Relaxed point defects in CoGeTeO6 (Cm)

Each is one defect in a periodic cell, named by the atoms that it adds and removes. Nearby atoms may have rearranged, and its site needn't be the most stable one. Unless it was free, the lattice is the bulk crystal's, which may come from another functional.

One O vacancy (Co8Ge8O47Te8), relaxed in r2SCAN+U:
71
Lattice="6.4798 6.4369 0.0057 -6.4798 6.4369 -0.0057 12.9517 0 9.014" pbc="T T T"
Co 3.272 3.267 0.016
Co 3.272 9.606 0.016
O -4.504 6.437 0.108
Te 0.023 3.194 1.5
Te 3.267 6.437 1.506
Te 0.023 9.679 1.5
O 3.278 1.93 1.591
O 3.26 4.5 1.597
O -0.002 5.15 1.56
O 6.506 5.175 1.626
Te -3.231 6.437 1.563
O -0.002 7.723 1.561
O 6.506 7.699 1.626
O 3.26 8.373 1.597
O 3.278 10.944 1.591
O 1.352 3.218 2.903
O 5.176 3.212 2.914
O -1.877 6.437 2.909
O 1.934 6.437 2.892
O 4.558 6.437 2.919
O 1.352 9.655 2.903
O 5.176 9.662 2.914
Ge 3.264 3.212 2.973
Ge 0.046 6.437 2.961
O 8.459 6.437 2.998
Ge 3.264 9.662 2.973
Ge 6.49 6.437 3.082
O 3.259 4.425 4.441
O 3.259 8.449 4.441
O 6.51 1.205 4.457
Co 6.51 3.271 4.502
O 9.731 4.422 4.516
O 6.501 5.263 4.533
Co 3.23 6.437 4.484
Co 9.809 6.437 4.499
O 6.501 7.61 4.533
O 9.731 8.452 4.516
Co 6.51 9.603 4.502
O 6.51 11.668 4.457
Te 9.75 3.143 6.001
Ge 6.198 6.437 5.971
Te 13.009 6.437 6.001
Te 9.75 9.73 6.001
O 7.82 3.181 6.082
O 11.68 3.171 6.091
O 4.435 6.437 6.102
O 11.057 6.437 6.054
O 14.914 6.437 6.093
O 7.82 9.692 6.082
O 11.68 9.703 6.092
O 6.631 5.19 7.315
O 6.631 7.683 7.315
O 9.715 1.882 7.441
O 9.785 4.429 7.443
O 12.951 5.106 7.402
Te 9.514 6.437 7.401
O 12.95 7.767 7.402
O 9.785 8.444 7.443
O 9.715 10.992 7.441
Ge 12.999 3.118 7.467
Ge 16.19 6.437 7.494
Ge 12.999 9.756 7.467
O 10.841 6.437 8.92
O 11.784 3.158 8.971
O 14.187 3.189 8.984
Co 6.435 6.437 8.971
Co 12.961 6.437 8.975
O 15.002 6.437 8.996
O 17.403 6.437 8.979
O 11.784 9.716 8.971
O 14.187 9.684 8.984
